Relaxed structures from a DFT study of these cases:
- a 2-atom Al cluster on Ru(0001), with a quarter layer of O in hcp hollows (2×2)
- a single Al adatom on Ru(0001), with a quarter layer of O in hcp hollows (2×2)
- a 3-atom Al cluster on Ru(0001), with a quarter layer of O in hcp hollows (2×2)
- a 4-atom Al cluster on Ru(0001), with a quarter layer of O in hcp hollows (2×2)
- a 5-atom Al cluster on Ru(0001), with a quarter layer of O in hcp hollows (2×2)
- a 6-atom Al cluster on Ru(0001), with a quarter layer of O in hcp hollows (2×2)

They can include metastable forms and reference structures, such as a clean host or a free molecule. Learned potentials proposed many of the starting structures, and made any amorphous part.

A slab (Al6O4Ru64), relaxed in PBEsol with the first 32 atoms held:
74
Lattice="10.788 0 0 -5.394 9.3427 0 0 0 26" pbc="T T F"
Ru -0.004 1.56 2
Ru 2.693 1.56 2
Ru 5.39 1.56 2
Ru 8.087 1.56 2
Ru -1.353 3.896 2
Ru 1.344 3.896 2
Ru 4.041 3.896 2
Ru 6.738 3.896 2
Ru -2.701 6.231 2
Ru -0.004 6.231 2
Ru 2.693 6.231 2
Ru 5.39 6.231 2
Ru -4.05 8.567 2
Ru -1.353 8.567 2
Ru 1.344 8.567 2
Ru 4.041 8.567 2
Ru 1.344 0.781 4.126
Ru 4.041 0.781 4.126
Ru 6.738 0.781 4.126
Ru 9.435 0.781 4.126
Ru -0.004 3.117 4.126
Ru 2.693 3.117 4.126
Ru 5.39 3.117 4.126
Ru 8.087 3.117 4.126
Ru -1.353 5.453 4.126
Ru 1.344 5.453 4.126
Ru 4.041 5.453 4.126
Ru 6.738 5.453 4.126
Ru -2.701 7.788 4.126
Ru -0.004 7.788 4.126
Ru 2.693 7.788 4.126
Ru 5.39 7.788 4.126
Ru -0.009 1.572 6.185
Ru 5.385 1.566 6.193
Ru 8.085 1.55 6.244
Ru -1.336 3.903 6.224
Ru 1.326 3.912 6.242
Ru 4.049 3.897 6.221
Ru 6.72 3.898 6.229
Ru -2.701 6.225 6.199
Ru 2.693 6.226 6.203
Ru -4.045 8.572 6.242
Ru 1.349 8.567 6.24
Ru 2.705 1.54 6.254
Ru -0.004 6.221 6.255
Ru 5.391 6.228 6.254
Ru -1.359 8.585 6.261
Ru 4.033 8.569 6.252
Ru 1.347 0.819 8.344
Ru 2.689 3.119 8.251
Ru 8.077 3.129 8.284
Ru -0.011 3.188 8.317
Ru 5.376 3.173 8.312
Ru -1.325 5.423 8.327
Ru 1.309 5.432 8.334
Ru 4.074 5.398 8.317
Ru 6.722 5.412 8.321
Ru -0.006 7.783 8.289
Ru 6.732 0.75 8.35
Ru 4.056 0.79 8.417
Ru 9.436 0.802 8.363
Ru -2.673 7.771 8.36
Ru 2.67 7.778 8.376
Ru 5.393 7.8 8.384
O -0.001 1.762 9.727
O 5.37 1.736 9.766
O 2.721 6.013 9.755
O -2.701 6.066 9.763
Al -2.727 9.313 10.348
Al 6.981 2.361 10.426
Al 2.687 9.309 10.43
Al 4.048 7.024 10.523
Al 6.713 6.997 10.529
Al -0.005 0.146 10.579

A slab (Al6O4Ru64), relaxed in RPBE with the first 32 atoms held:
74
Lattice="10.788 0 0 -5.394 9.3427 0 0 0 26" pbc="T T F"
Ru -0.004 1.56 2
Ru 2.693 1.56 2
Ru 5.39 1.56 2
Ru 8.087 1.56 2
Ru -1.353 3.896 2
Ru 1.344 3.896 2
Ru 4.041 3.896 2
Ru 6.738 3.896 2
Ru -2.701 6.231 2
Ru -0.004 6.231 2
Ru 2.693 6.231 2
Ru 5.39 6.231 2
Ru -4.05 8.567 2
Ru -1.353 8.567 2
Ru 1.344 8.567 2
Ru 4.041 8.567 2
Ru 1.344 0.781 4.126
Ru 4.041 0.781 4.126
Ru 6.738 0.781 4.126
Ru 9.435 0.781 4.126
Ru -0.004 3.117 4.126
Ru 2.693 3.117 4.126
Ru 5.39 3.117 4.126
Ru 8.087 3.117 4.126
Ru -1.353 5.453 4.126
Ru 1.344 5.453 4.126
Ru 4.041 5.453 4.126
Ru 6.738 5.453 4.126
Ru -2.701 7.788 4.126
Ru -0.004 7.788 4.126
Ru 2.693 7.788 4.126
Ru 5.39 7.788 4.126
Ru 2.707 1.55 6.29
Ru 0.001 1.564 6.273
Ru 5.381 1.567 6.26
Ru 8.087 1.573 6.287
Ru -1.346 3.897 6.299
Ru 1.328 3.911 6.309
Ru 4.046 3.89 6.283
Ru 6.735 3.902 6.319
Ru -2.699 6.224 6.281
Ru -0.001 6.221 6.318
Ru 2.689 6.225 6.276
Ru 5.402 6.239 6.335
Ru -4.054 8.557 6.323
Ru -1.355 8.578 6.308
Ru 1.332 8.561 6.267
Ru 4.048 8.562 6.261
Ru 1.375 0.793 8.384
Ru 4.073 0.776 8.418
Ru 6.711 0.755 8.446
Ru 9.429 0.796 8.391
Ru 0.025 3.08 8.449
Ru 2.671 3.107 8.359
Ru 5.388 3.12 8.404
Ru 8.108 3.126 8.434
Ru -1.363 5.445 8.417
Ru 4.01 5.395 8.38
Ru -2.65 7.767 8.427
Ru 0.016 7.762 8.377
Ru 2.669 7.827 8.378
Ru 6.787 5.445 8.466
Ru 1.417 5.485 8.481
Ru 5.353 7.804 8.541
O 5.258 1.727 9.988
O 1.112 2.232 10.11
O -2.732 6.336 10.098
O 2.803 5.191 10.182
Al -0.017 0.902 10.55
Al 3.588 6.767 10.524
Al 2.803 9.333 10.514
Al 6.887 2.314 10.599
Al -4.146 7.316 10.621
Al 4.877 8.299 12.261

A slab (Al6O4Ru64, net moment 0.1 μB), relaxed in PBEsol with the first 32 atoms held:
74
Lattice="10.788 0 0 -5.394 9.3427 0 0 0 26" pbc="T T F"
Ru -0.004 1.56 2
Ru 2.693 1.56 2
Ru 5.39 1.56 2
Ru 8.087 1.56 2
Ru -1.353 3.896 2
Ru 1.344 3.896 2
Ru 4.041 3.896 2
Ru 6.738 3.896 2
Ru -2.701 6.231 2
Ru -0.004 6.231 2
Ru 2.693 6.231 2
Ru 5.39 6.231 2
Ru -4.05 8.567 2
Ru -1.353 8.567 2
Ru 1.344 8.567 2
Ru 4.041 8.567 2
Ru 1.344 0.781 4.126
Ru 4.041 0.781 4.126
Ru 6.738 0.781 4.126
Ru 9.435 0.781 4.126
Ru -0.004 3.117 4.126
Ru 2.693 3.117 4.126
Ru 5.39 3.117 4.126
Ru 8.087 3.117 4.126
Ru -1.353 5.453 4.126
Ru 1.344 5.453 4.126
Ru 4.041 5.453 4.126
Ru 6.738 5.453 4.126
Ru -2.701 7.788 4.126
Ru -0.004 7.788 4.126
Ru 2.693 7.788 4.126
Ru 5.39 7.788 4.126
Ru 2.702 1.536 6.232
Ru 0.002 1.563 6.203
Ru 5.382 1.562 6.2
Ru 8.089 1.552 6.239
Ru -1.339 3.897 6.229
Ru 1.322 3.911 6.239
Ru 4.051 3.904 6.217
Ru 6.724 3.901 6.233
Ru -2.704 6.234 6.214
Ru -0.004 6.216 6.249
Ru 2.693 6.226 6.204
Ru -1.361 8.583 6.241
Ru 1.354 8.566 6.231
Ru 5.39 6.226 6.258
Ru -4.048 8.573 6.257
Ru 4.035 8.569 6.262
Ru 2.691 3.113 8.23
Ru 1.422 0.777 8.33
Ru 4.022 0.771 8.338
Ru 6.726 0.757 8.333
Ru 8.073 3.127 8.296
Ru -0.008 3.198 8.331
Ru 5.37 3.177 8.314
Ru -1.314 5.414 8.336
Ru 1.292 5.414 8.335
Ru 4.072 5.392 8.326
Ru 6.737 5.421 8.339
Ru -2.667 7.839 8.336
Ru -0.004 7.788 8.262
Ru 9.436 0.798 8.382
Ru 2.657 7.783 8.387
Ru 5.395 7.785 8.445
O 0.177 1.715 9.713
O 5.286 1.676 9.735
O 2.656 5.968 9.743
O -2.595 6.245 9.759
Al 8.036 0.017 10.394
Al 6.877 2.364 10.413
Al 0.006 0.1 10.508
Al 3.941 6.968 10.513
Al 6.733 6.986 10.515
Al 5.311 7.833 12.553
